Relaxed structures from a DFT study of B on C's site at the quadruple Shockley stacking fault (4,4) on (0001) in SiC (P63mc); 4H polytype

They can include metastable forms, forms that only their symmetry keeps from distorting, and reference structures, such as a clean host or a free molecule. Many lattices were held, and may come from another functional. Learned potentials proposed many of the starting structures, and made any amorphous part.

A periodic cell with the fault and a point defect at one site (1 B, 143 C and 144 Si atoms, charge -1), relaxed in r2SCAN:
288
Lattice="9.2277 -5.3276 0 0 10.6552 0 0 0 30.1986" pbc="T T T"
Si 4.614 -2.665 0.007
Si 7.689 -2.665 0.008
Si 3.076 -0.001 0.008
Si 6.152 -0.001 0.008
Si 1.538 2.663 0.008
Si 4.614 2.663 0.008
Si 7.69 2.663 0.008
Si 0 5.327 0.008
Si 3.076 5.327 0.008
Si 6.151 5.327 0.008
Si 1.538 7.991 0.008
Si -0.001 10.654 0.008
C 7.689 -2.665 1.9
C 3.075 -0.001 1.9
C 6.151 -0.001 1.9
C 1.537 2.663 1.9
C 4.613 2.663 1.9
C 7.689 2.663 1.9
C -0.001 5.327 1.9
C 3.075 5.327 1.9
C 6.151 5.327 1.9
C 9.227 5.327 1.9
C 1.537 7.991 1.9
C 4.613 7.991 1.9
Si 4.613 -0.889 2.525
Si 7.689 -0.889 2.525
Si -0.001 1.775 2.525
Si 3.075 1.775 2.525
Si 6.151 1.775 2.525
Si 1.537 4.439 2.525
Si 4.613 4.439 2.525
Si 7.689 4.439 2.525
Si -0.001 7.103 2.525
Si 3.075 7.103 2.525
Si 6.151 7.103 2.525
Si 1.537 9.766 2.525
C 4.613 -0.889 4.409
C 7.689 -0.889 4.409
C -0.001 1.775 4.409
C 3.075 1.775 4.409
C 6.151 1.775 4.409
C 1.537 4.439 4.409
C 4.613 4.439 4.409
C 7.689 4.439 4.409
C -0.001 7.103 4.409
C 3.075 7.103 4.409
C 6.151 7.103 4.409
C 1.537 9.766 4.409
Si 3.075 -1.777 5.043
Si 6.151 -1.777 5.044
Si 1.537 0.887 5.043
Si 4.613 0.887 5.043
Si 7.689 0.887 5.043
Si -0.001 3.551 5.043
Si 3.075 3.551 5.043
Si 6.151 3.551 5.043
Si 9.227 3.551 5.043
Si 1.537 6.215 5.043
Si 4.613 6.215 5.043
Si 7.689 6.215 5.043
C 3.075 -1.776 6.93
C 6.152 -1.777 6.932
C 1.537 0.887 6.931
C 4.613 0.887 6.931
C 7.689 0.887 6.932
C 0 3.551 6.931
C 3.075 3.551 6.931
C 6.151 3.551 6.931
C 9.227 3.551 6.932
C 1.537 6.215 6.932
C 4.613 6.215 6.932
C 7.689 6.214 6.932
Si 6.151 -3.552 7.562
Si 9.227 -3.553 7.561
Si 4.613 -0.889 7.561
Si 7.69 -0.889 7.561
Si 3.075 1.775 7.561
Si 6.151 1.775 7.561
Si 1.537 4.439 7.561
Si 4.613 4.439 7.561
Si 7.688 4.438 7.561
Si -0.001 7.103 7.562
Si 3.075 7.104 7.561
Si 1.537 9.767 7.561
C 6.151 -3.552 9.444
C 1.537 -0.888 9.441
C 4.614 -0.888 9.441
C 7.692 -0.89 9.441
C -0.001 1.775 9.441
C 3.075 1.776 9.441
C 6.152 1.775 9.441
C 1.538 4.44 9.441
C 4.613 4.44 9.441
C 7.687 4.438 9.441
C 0 7.103 9.444
C 3.076 7.106 9.441
Si 4.614 -2.663 10.077
Si 7.69 -2.665 10.077
Si 3.075 -0.001 10.074
Si 6.154 -0.002 10.073
Si 1.537 2.663 10.074
Si 4.614 2.664 10.074
Si 7.689 2.663 10.077
Si 0.001 5.326 10.077
Si 3.075 5.33 10.072
Si 6.151 5.327 10.077
Si 9.224 5.325 10.072
Si 1.538 7.992 10.077
C 6.158 -0.004 11.948
C 3.076 5.334 11.948
C 9.222 5.324 11.948
C 4.614 -2.662 11.958
C 7.692 -2.665 11.958
C 3.076 -0.001 11.952
C 1.538 2.664 11.952
C 4.615 2.664 11.952
C 7.689 2.662 11.958
C 0.002 5.326 11.958
C 6.15 5.327 11.958
C 1.538 7.993 11.958
Si 3.076 -1.772 12.593
Si 6.154 -1.776 12.591
Si 1.532 0.884 12.582
Si 4.62 0.884 12.582
Si 7.691 0.885 12.591
Si 0.004 3.549 12.593
Si 6.149 3.55 12.593
Si 3.076 3.558 12.582
Si 9.226 3.552 12.591
Si 1.54 6.217 12.591
Si 4.613 6.217 12.591
Si 7.69 6.213 12.591
C 1.526 0.88 14.443
C 4.628 0.88 14.443
C 3.077 3.567 14.443
C 3.077 -1.772 14.475
C 6.156 -1.777 14.472
C 7.693 0.885 14.472
C 0.004 3.549 14.475
C 6.149 3.549 14.475
C 9.225 3.55 14.472
C 1.54 6.218 14.472
C 4.614 6.218 14.472
C 7.688 6.213 14.472
Si 6.153 -3.552 15.109
Si 1.535 -0.881 15.11
Si 4.618 -0.881 15.11
Si 7.694 -0.891 15.109
Si 0.005 1.769 15.11
Si 3.077 1.776 15.085
Si 6.148 1.769 15.111
Si 1.547 4.439 15.11
Si 4.607 4.439 15.111
Si 7.687 4.437 15.109
Si 0.001 7.103 15.109
Si 3.077 7.107 15.109
C 6.153 -3.552 17.001
C 9.2 -3.559 17.001
C 4.635 -0.91 17.001
C 7.696 -0.891 17.001
B 3.078 1.775 17.004
C 6.183 1.769 17.001
C 7.687 4.437 17
C 1.53 4.468 17.001
C 4.624 4.467 17.001
C 0.002 7.103 17.001
C 3.078 7.108 17
C 1.52 9.745 17.001
Si 3.077 -1.767 17.616
Si 6.16 -1.782 17.621
Si 1.523 0.878 17.635
Si 4.632 0.878 17.635
Si 7.7 0.884 17.621
Si 0.01 3.546 17.616
Si 6.145 3.547 17.616
Si 9.223 3.545 17.621
Si 3.077 3.57 17.635
Si 1.538 6.224 17.621
Si 4.617 6.224 17.621
Si 7.683 6.212 17.621
C 3.078 -1.773 19.513
C 6.159 -1.778 19.516
C 1.522 0.877 19.542
C 4.634 0.877 19.542
C 7.696 0.884 19.516
C 0.005 3.549 19.512
C 6.15 3.55 19.512
C 9.225 3.55 19.516
C 3.078 3.572 19.542
C 1.541 6.22 19.516
C 4.615 6.22 19.516
C 7.688 6.212 19.516
Si 4.616 -2.66 20.134
Si 7.695 -2.667 20.134
Si 3.078 0.005 20.135
Si 6.159 -0.003 20.146
Si 1.545 2.66 20.135
Si 4.611 2.661 20.135
Si 7.688 2.661 20.134
Si 0.006 5.325 20.134
Si 3.078 5.333 20.147
Si 6.15 5.326 20.134
Si 9.224 5.324 20.147
Si 1.539 7.995 20.134
C 4.616 -2.662 22.031
C 7.693 -2.665 22.031
C 3.078 -0.001 22.035
C 6.161 -0.004 22.041
C 1.54 2.664 22.035
C 4.617 2.664 22.035
C 7.69 2.662 22.03
C 0.004 5.326 22.03
C 3.078 5.335 22.041
C 6.152 5.327 22.03
C 9.223 5.323 22.041
C 1.539 7.993 22.031
Si 6.154 -3.552 22.649
Si 0.002 7.103 22.649
Si 1.539 -0.887 22.652
Si 4.617 -0.887 22.652
Si 7.696 -0.89 22.654
Si 0.003 1.774 22.652
Si 3.078 1.776 22.651
Si 6.153 1.774 22.652
Si 1.541 4.44 22.652
Si 4.614 4.44 22.652
Si 7.688 4.437 22.654
Si 3.078 7.108 22.654
C 6.153 -3.552 24.543
C 1.539 -0.888 24.546
C 4.616 -0.888 24.546
C 7.694 -0.89 24.547
C 0.002 1.775 24.546
C 3.078 1.775 24.545
C 6.154 1.775 24.546
C 1.54 4.439 24.546
C 4.615 4.44 24.545
C 7.689 4.438 24.547
C 0.002 7.103 24.543
C 3.077 7.106 24.547
Si 7.691 -4.44 25.17
Si 3.077 -1.775 25.172
Si 6.154 -1.776 25.17
Si 1.54 0.888 25.171
Si 4.616 0.888 25.171
Si 7.692 0.887 25.17
Si 0.003 3.551 25.172
Si 3.078 3.551 25.171
Si 6.152 3.551 25.172
Si 1.54 6.216 25.17
Si 4.615 6.216 25.17
Si 0.001 8.879 25.17
C 7.691 -4.44 27.067
C 3.077 -1.776 27.068
C 6.153 -1.777 27.067
C 1.539 0.887 27.067
C 4.615 0.887 27.067
C 7.691 0.887 27.067
C 0.001 3.551 27.068
C 3.077 3.551 27.067
C 6.152 3.551 27.068
C 1.539 6.215 27.067
C 4.615 6.215 27.067
C 0.001 8.879 27.067
Si 6.153 -3.552 27.688
Si 1.538 -0.888 27.688
Si 4.615 -0.888 27.688
Si 7.691 -0.889 27.688
Si 0.001 1.775 27.688
Si 3.077 1.776 27.688
Si 6.152 1.775 27.688
Si 1.539 4.439 27.688
Si 4.614 4.439 27.688
Si 7.69 4.439 27.688
Si 0.001 7.103 27.688
Si 3.077 7.103 27.688
C 6.152 -3.553 29.576
C 1.538 -0.889 29.576
C 4.614 -0.889 29.576
C 7.69 -0.889 29.576
C 0 1.775 29.577
C 3.076 1.775 29.576
C 6.152 1.775 29.576
C 1.538 4.439 29.576
C 4.613 4.439 29.576
C 7.689 4.439 29.576
C 0 7.103 29.576
C 3.076 7.103 29.576

A periodic cell with the fault and a point defect at one site (1 B, 143 C and 144 Si atoms, charge -1), relaxed in r2SCAN:
288
Lattice="9.2277 -5.3276 0 0 10.6552 0 0 0 30.1986" pbc="T T T"
Si 4.614 -2.665 0.007
Si 7.69 -2.664 0.008
Si 0 -0.001 0.008
Si 3.076 -0.001 0.008
Si 6.152 -0.001 0.007
Si 1.538 2.663 0.008
Si 4.614 2.663 0.008
Si 7.69 2.663 0.007
Si 0 5.327 0.007
Si 3.076 5.327 0.007
Si 6.152 5.327 0.007
Si 1.538 7.991 0.008
C 4.614 -2.664 1.898
C 7.69 -2.664 1.898
C 0 0 1.898
C 3.076 0 1.898
C 6.152 -0.001 1.898
C 1.538 2.663 1.898
C 4.614 2.663 1.898
C 7.69 2.663 1.898
C 0 5.327 1.898
C 3.076 5.327 1.898
C 6.152 5.327 1.898
C 1.538 7.991 1.898
Si 6.152 -3.552 2.525
Si 1.538 -0.888 2.525
Si 4.614 -0.889 2.525
Si 7.69 -0.888 2.525
Si 0 1.775 2.525
Si 3.076 1.775 2.525
Si 6.152 1.775 2.525
Si 1.538 4.439 2.525
Si 4.614 4.439 2.525
Si 7.69 4.439 2.525
Si 0 7.103 2.525
Si 3.076 7.103 2.525
C 6.152 -3.552 4.407
C 1.538 -0.888 4.407
C 4.615 -0.888 4.407
C 7.69 -0.888 4.407
C 0 1.776 4.407
C 3.076 1.776 4.407
C 6.152 1.775 4.407
C 1.538 4.44 4.407
C 4.614 4.44 4.407
C 7.69 4.439 4.407
C 0 7.103 4.407
C 3.077 7.103 4.407
Si 7.69 -4.44 5.043
Si 3.077 -1.776 5.044
Si 6.153 -1.777 5.043
Si 1.538 0.888 5.044
Si 4.615 0.888 5.043
Si 7.69 0.888 5.045
Si 0 3.552 5.044
Si 3.076 3.552 5.043
Si 6.151 3.551 5.043
Si 1.538 6.217 5.043
Si 4.614 6.215 5.045
Si 0 8.879 5.044
C 7.69 -4.44 6.93
C 3.077 -1.776 6.93
C 6.155 -1.777 6.929
C 1.539 0.888 6.93
C 4.615 0.887 6.93
C 7.69 0.888 6.933
C 0.001 3.552 6.93
C 3.076 3.552 6.93
C 6.15 3.551 6.929
C 1.539 6.218 6.929
C 4.614 6.216 6.933
C 0 8.879 6.93
Si 6.154 -3.552 7.564
Si 1.539 -0.888 7.562
Si 4.617 -0.89 7.56
Si 7.691 -0.889 7.564
Si 0 1.776 7.562
Si 3.077 1.776 7.562
Si 6.151 1.775 7.564
Si 1.538 4.443 7.56
Si 4.613 4.439 7.564
Si 7.687 4.438 7.56
Si 0.001 7.105 7.564
Si 3.076 7.105 7.564
C 6.154 -3.553 9.445
C 1.539 -0.888 9.44
C 4.62 -0.891 9.435
C 7.692 -0.888 9.445
C 0 1.776 9.44
C 3.077 1.776 9.44
C 6.151 1.775 9.445
C 1.539 4.446 9.435
C 4.613 4.439 9.445
C 7.685 4.437 9.435
C 0 7.105 9.445
C 3.077 7.105 9.445
Si 4.616 -2.663 10.078
Si 7.693 -2.665 10.08
Si 3.083 -0.004 10.071
Si 6.153 -0.002 10.078
Si 1.539 2.671 10.071
Si 4.612 2.662 10.08
Si 7.689 2.664 10.078
Si 0.002 5.329 10.078
Si 3.075 5.329 10.078
Si 6.152 5.326 10.078
Si 9.222 5.324 10.071
Si 1.539 7.994 10.08
C 3.09 -0.008 11.934
C 1.539 2.679 11.934
C 9.215 5.32 11.934
C 4.617 -2.665 11.959
C 7.692 -2.665 11.962
C 6.154 -0.002 11.96
C 4.613 2.663 11.962
C 7.688 2.663 11.959
C 0.001 5.33 11.959
C 3.076 5.33 11.959
C 6.151 5.326 11.959
C 1.539 7.993 11.962
Si 3.078 -1.771 12.595
Si 6.154 -1.777 12.593
Si 1.538 0.888 12.57
Si 4.611 0.884 12.594
Si 7.69 0.888 12.591
Si 0.006 3.55 12.594
Si 3.071 3.55 12.594
Si 6.151 3.551 12.593
Si 1.539 6.217 12.593
Si 4.615 6.215 12.591
Si 7.694 6.212 12.595
Si -0.001 8.884 12.595
C 6.15 -1.775 14.478
C 9.211 -1.751 14.479
B 1.539 0.888 14.479
C 4.645 0.89 14.479
C 7.69 0.888 14.476
C 9.215 3.524 14.479
C 3.094 3.577 14.479
C 6.154 3.552 14.478
C 1.539 6.213 14.479
C 4.615 6.215 14.476
C 7.66 6.218 14.479
C 3.09 8.852 14.479
Si 9.21 -3.541 15.112
Si 4.609 -0.885 15.104
Si 7.686 -0.881 15.103
Si 3.095 1.787 15.112
Si 6.162 1.776 15.104
Si 9.224 1.768 15.104
Si 1.538 4.433 15.104
Si 4.619 4.447 15.104
Si 7.696 4.442 15.104
Si 3.081 7.095 15.104
Si 6.144 7.103 15.104
Si 1.539 9.745 15.112
C 9.21 -3.542 17.024
C 4.611 -0.887 17.005
C 7.687 -0.886 17.003
C 3.095 1.786 17.024
C 6.157 1.777 17.004
C 1.539 4.435 17.005
C 4.618 4.442 17.003
C 7.694 4.441 17.004
C 0 7.098 17.003
C 3.077 7.098 17.003
C 6.148 7.105 17.003
C 1.538 9.746 17.024
Si 7.689 -4.436 17.627
Si 6.149 -1.775 17.621
Si 9.224 -1.777 17.626
Si 1.539 0.887 17.6
Si 4.616 0.892 17.627
Si 7.69 0.887 17.623
Si 3.081 3.55 17.626
Si 6.156 3.553 17.621
Si 1.538 6.211 17.621
Si 4.614 6.215 17.623
Si 0.004 8.875 17.627
Si 3.073 8.875 17.627
C 6.153 -1.777 19.516
C 1.538 0.887 19.51
C 4.618 0.885 19.521
C 7.69 0.887 19.518
C 9.225 3.549 19.521
C 0 3.555 19.521
C 3.077 3.555 19.521
C 6.152 3.551 19.516
C 1.538 6.215 19.516
C 4.614 6.215 19.518
C 7.686 6.213 19.521
C 3.08 8.876 19.521
Si 4.615 -2.665 20.139
Si 7.691 -2.665 20.137
Si 0.002 0 20.134
Si 3.075 0 20.134
Si 6.153 -0.002 20.139
Si 1.539 2.661 20.134
Si 4.614 2.663 20.137
Si 7.689 2.663 20.139
Si 0.001 5.328 20.139
Si 3.076 5.328 20.139
Si 6.152 5.326 20.139
Si 1.538 7.991 20.137
C 4.615 -2.665 22.033
C 7.69 -2.665 22.031
C 0 -0.001 22.03
C 3.076 -0.001 22.03
C 6.153 -0.002 22.032
C 1.538 2.663 22.03
C 4.614 2.663 22.031
C 7.689 2.662 22.033
C 0 5.328 22.032
C 3.076 5.328 22.033
C 6.151 5.326 22.033
C 1.538 7.99 22.032
Si 6.152 -3.553 22.653
Si 1.538 -0.888 22.651
Si 4.614 -0.889 22.651
Si 7.69 -0.889 22.653
Si 0.001 1.775 22.651
Si 3.076 1.775 22.651
Si 6.151 1.775 22.653
Si 1.538 4.439 22.651
Si 4.613 4.439 22.653
Si 7.69 4.439 22.651
Si 0 7.103 22.653
Si 3.076 7.103 22.653
C 6.152 -3.553 24.543
C 4.613 -0.889 24.543
C 7.69 -0.889 24.544
C 0 1.775 24.543
C 3.076 1.775 24.543
C 6.151 1.775 24.543
C 1.538 4.438 24.543
C 4.614 4.439 24.544
C 7.69 4.439 24.543
C 0 7.103 24.543
C 3.076 7.103 24.544
C 1.538 9.766 24.543
Si 7.69 -4.441 25.171
Si 3.076 -1.777 25.171
Si 6.152 -1.777 25.171
Si 1.538 0.887 25.17
Si 4.613 0.887 25.171
Si 7.69 0.887 25.171
Si 0 3.551 25.171
Si 3.076 3.551 25.171
Si 6.152 3.551 25.171
Si 1.538 6.214 25.17
Si 4.614 6.215 25.171
Si 0 8.878 25.171
C 7.69 -4.44 27.065
C 3.076 -1.777 27.065
C 6.152 -1.777 27.065
C 1.538 0.887 27.065
C 4.614 0.887 27.065
C 7.69 0.887 27.065
C 0 3.551 27.065
C 3.076 3.551 27.065
C 6.152 3.551 27.065
C 1.538 6.215 27.065
C 4.614 6.215 27.065
C 0 8.879 27.065
Si 6.152 -3.552 27.688
Si 1.538 -0.889 27.688
Si 4.614 -0.889 27.688
Si 7.69 -0.889 27.688
Si 0 1.775 27.688
Si 3.076 1.775 27.688
Si 6.152 1.775 27.688
Si 1.538 4.439 27.688
Si 4.614 4.439 27.688
Si 7.69 4.439 27.688
Si 0 7.103 27.688
Si 3.076 7.103 27.688
C 6.152 -3.552 29.574
C 1.538 -0.889 29.574
C 4.614 -0.889 29.574
C 7.69 -0.889 29.574
C 0 1.775 29.574
C 3.076 1.775 29.574
C 6.152 1.775 29.574
C 1.538 4.439 29.574
C 4.614 4.439 29.574
C 7.69 4.439 29.574
C 0 7.103 29.574
C 3.076 7.103 29.574

A periodic cell with the fault and a point defect at one site (1 B, 143 C and 144 Si atoms, charge -1), relaxed in r2SCAN:
288
Lattice="9.2277 -5.3276 0 0 10.6552 0 0 0 30.1986" pbc="T T T"
Si 4.614 -2.665 0.007
Si 7.69 -2.665 0.007
Si 3.076 -0.001 0.007
Si 6.152 -0.001 0.007
Si 1.538 2.663 0.007
Si 4.614 2.663 0.007
Si 7.69 2.663 0.007
Si 0 5.327 0.007
Si 3.076 5.327 0.007
Si 6.152 5.326 0.007
Si 1.538 7.991 0.007
Si 0 10.654 0.007
C 7.69 -2.665 1.901
C 3.076 -0.001 1.901
C 6.152 -0.001 1.901
C 1.538 2.663 1.901
C 4.614 2.663 1.901
C 7.69 2.663 1.902
C 0 5.327 1.902
C 3.076 5.327 1.901
C 6.152 5.326 1.901
C 1.538 7.99 1.901
C 4.614 7.99 1.902
C 0 10.654 1.901
Si 4.614 -0.889 2.524
Si 7.69 -0.889 2.524
Si 0 1.775 2.524
Si 3.076 1.775 2.524
Si 6.152 1.775 2.524
Si 1.538 4.439 2.524
Si 4.614 4.439 2.524
Si 7.69 4.439 2.524
Si 0 7.102 2.524
Si 3.076 7.102 2.524
Si 6.152 7.102 2.524
Si 1.538 9.766 2.524
C 4.614 -0.889 4.41
C 7.69 -0.889 4.41
C 0 1.775 4.41
C 3.076 1.775 4.41
C 6.152 1.775 4.41
C 1.538 4.439 4.41
C 4.614 4.438 4.41
C 7.69 4.439 4.41
C 0 7.102 4.41
C 3.076 7.102 4.41
C 6.152 7.102 4.41
C 1.538 9.766 4.41
Si 6.152 -1.777 5.043
Si 1.538 0.887 5.043
Si 4.614 0.887 5.043
Si 7.69 0.887 5.043
Si 0 3.551 5.043
Si 3.076 3.551 5.043
Si 6.152 3.551 5.043
Si 1.538 6.214 5.043
Si 4.614 6.214 5.043
Si 7.69 6.214 5.043
Si 0 8.878 5.042
Si 3.076 8.878 5.042
C 6.152 -1.777 6.933
C 1.538 0.887 6.933
C 4.614 0.887 6.933
C 7.69 0.887 6.933
C 0 3.551 6.933
C 3.076 3.55 6.933
C 6.152 3.551 6.933
C 1.538 6.214 6.933
C 4.614 6.214 6.933
C 7.69 6.214 6.933
C 0 8.878 6.933
C 3.076 8.878 6.933
Si 4.614 -0.889 7.561
Si 7.69 -0.889 7.561
Si 0 1.775 7.561
Si 3.076 1.775 7.561
Si 6.152 1.775 7.561
Si 1.538 4.438 7.561
Si 4.614 4.438 7.561
Si 7.69 4.438 7.561
Si 0 7.102 7.561
Si 3.076 7.102 7.561
Si 6.152 7.102 7.561
Si 1.538 9.766 7.561
C 6.152 -3.553 9.443
C 4.614 -0.889 9.443
C 7.69 -0.889 9.443
C 0 1.775 9.443
C 3.076 1.775 9.443
C 6.152 1.774 9.443
C 1.538 4.439 9.443
C 4.614 4.439 9.443
C 7.69 4.439 9.443
C 0 7.103 9.443
C 3.076 7.103 9.443
C 1.538 9.766 9.443
Si 4.615 -2.665 10.075
Si 7.69 -2.665 10.075
Si 0 -0.001 10.075
Si 3.076 -0.001 10.075
Si 6.152 -0.002 10.075
Si 1.538 2.663 10.075
Si 4.614 2.663 10.075
Si 7.689 2.663 10.074
Si 0 5.327 10.075
Si 3.076 5.327 10.075
Si 6.151 5.326 10.074
Si 1.538 7.99 10.075
C 4.615 -2.665 11.955
C 7.69 -2.665 11.956
C 0 -0.001 11.955
C 3.077 -0.001 11.955
C 6.153 -0.002 11.955
C 1.538 2.663 11.955
C 4.614 2.663 11.956
C 7.689 2.662 11.955
C 0.001 5.328 11.955
C 3.076 5.328 11.956
C 6.151 5.326 11.955
C 1.538 7.991 11.956
Si 3.078 -1.777 12.588
Si 6.153 -1.777 12.59
Si 1.538 0.887 12.59
Si 4.615 0.886 12.588
Si 7.69 0.887 12.589
Si 0.001 3.553 12.588
Si 3.076 3.553 12.588
Si 6.152 3.551 12.59
Si 9.226 3.551 12.588
Si 1.538 6.215 12.59
Si 4.614 6.215 12.589
Si 7.689 6.213 12.588
C 3.08 -1.779 14.464
C 6.153 -1.777 14.471
C 1.539 0.887 14.466
C 4.618 0.885 14.464
C 7.691 0.887 14.47
C 9.225 3.549 14.464
C 0.001 3.554 14.465
C 3.077 3.554 14.465
C 6.152 3.551 14.471
C 1.539 6.215 14.471
C 4.615 6.215 14.47
C 7.687 6.213 14.465
Si 6.153 -3.553 15.109
Si 9.223 -3.55 15.101
Si 4.614 -0.888 15.109
Si 7.691 -0.889 15.109
Si 3.082 1.778 15.102
Si 6.153 1.775 15.109
Si 1.539 4.438 15.109
Si 4.614 4.439 15.109
Si 7.692 4.439 15.109
Si 0 7.103 15.109
Si 3.077 7.103 15.109
Si 1.539 9.76 15.101
C 9.216 -3.545 16.971
C 4.614 -0.888 16.997
C 7.69 -0.887 16.996
C 3.09 1.782 16.971
C 6.155 1.775 16.996
C 1.539 4.437 16.997
C 4.616 4.44 16.996
C 7.692 4.439 16.997
C 0 7.101 16.996
C 3.078 7.101 16.996
C 6.151 7.103 16.996
C 1.539 9.751 16.971
Si 7.695 -4.438 17.63
Si 3.073 -1.775 17.63
Si 6.152 -1.776 17.627
Si 1.539 0.887 17.608
Si 4.611 0.89 17.63
Si 7.691 0.887 17.628
Si 0 3.546 17.63
Si 3.078 3.546 17.63
Si 6.154 3.551 17.627
Si 1.539 6.213 17.627
Si 4.615 6.215 17.629
Si 0.006 8.88 17.63
C 6.155 -1.778 19.513
C 9.217 -1.75 19.514
B 1.539 0.887 19.516
C 4.645 0.884 19.514
C 7.691 0.887 19.514
C 6.151 3.55 19.513
C 9.211 3.527 19.514
C 3.089 3.578 19.514
C 1.539 6.217 19.513
C 4.615 6.215 19.514
C 7.661 6.211 19.514
C 3.095 8.855 19.514
Si 7.696 -2.668 20.133
Si 3.095 -0.011 20.146
Si 6.161 -0.002 20.135
Si 9.226 0.007 20.136
Si 1.539 2.683 20.146
Si 4.61 2.66 20.133
Si 7.686 2.657 20.136
Si 3.08 5.334 20.136
Si 6.145 5.325 20.135
Si 9.212 5.317 20.146
Si 1.539 7.997 20.133
Si 4.62 7.984 20.135
C 4.62 -2.666 22.031
C 7.693 -2.666 22.028
C 6.157 -0.004 22.031
C 4.613 2.661 22.028
C 7.687 2.661 22.031
C 0.002 5.332 22.031
C 3.076 5.331 22.031
C 6.149 5.324 22.031
C 1.539 7.993 22.028
C 3.095 -0.011 22.055
C 1.539 2.684 22.055
C 9.211 5.316 22.055
Si 6.156 -3.555 22.649
Si 1.539 -0.883 22.648
Si 7.694 -0.89 22.649
Si 0.006 1.772 22.648
Si 3.072 1.772 22.648
Si 6.15 1.773 22.649
Si 4.612 4.437 22.649
Si 0.001 7.106 22.649
Si 3.078 7.106 22.649
Si 4.62 -0.891 22.66
Si 1.539 4.444 22.66
Si 7.686 4.436 22.66
C 6.154 -3.554 24.544
C 1.539 -0.89 24.547
C 7.693 -0.889 24.544
C 0 1.775 24.547
C 3.077 1.775 24.547
C 6.151 1.774 24.544
C 4.613 4.438 24.544
C 0.001 7.105 24.544
C 3.077 7.105 24.544
C 4.622 -0.893 24.553
C 1.539 4.447 24.553
C 7.684 4.435 24.553
Si 3.078 -1.775 25.17
Si 6.156 -1.779 25.173
Si 1.539 0.887 25.169
Si 4.614 0.886 25.17
Si 7.691 0.887 25.168
Si 6.149 3.549 25.172
Si 0.003 3.551 25.17
Si 3.075 3.551 25.17
Si 1.539 6.219 25.172
Si 4.615 6.215 25.168
Si 7.691 6.213 25.17
Si 0 8.88 25.17
C 3.077 -1.777 27.069
C 6.155 -1.778 27.07
C 1.538 0.887 27.068
C 4.615 0.887 27.069
C 7.69 0.887 27.067
C 6.15 3.55 27.07
C 0.001 3.551 27.069
C 3.076 3.551 27.069
C 1.538 6.217 27.07
C 4.614 6.215 27.067
C 7.69 6.214 27.069
C 0 8.879 27.069
Si 1.538 -0.889 27.686
Si 4.615 -0.889 27.687
Si 7.691 -0.889 27.687
Si 0.001 1.775 27.686
Si 3.076 1.775 27.687
Si 6.152 1.774 27.688
Si 1.538 4.44 27.687
Si 4.613 4.439 27.687
Si 7.689 4.438 27.687
Si 0 7.104 27.688
Si 3.077 7.103 27.687
Si 6.153 7.102 27.687
C 1.538 -0.889 29.577
C 4.614 -0.889 29.578
C 7.69 -0.889 29.578
C 0 1.775 29.577
C 3.076 1.775 29.577
C 6.152 1.775 29.578
C 1.538 4.439 29.577
C 4.614 4.439 29.578
C 7.689 4.439 29.577
C 0 7.103 29.578
C 3.076 7.103 29.578
C 6.152 7.102 29.578
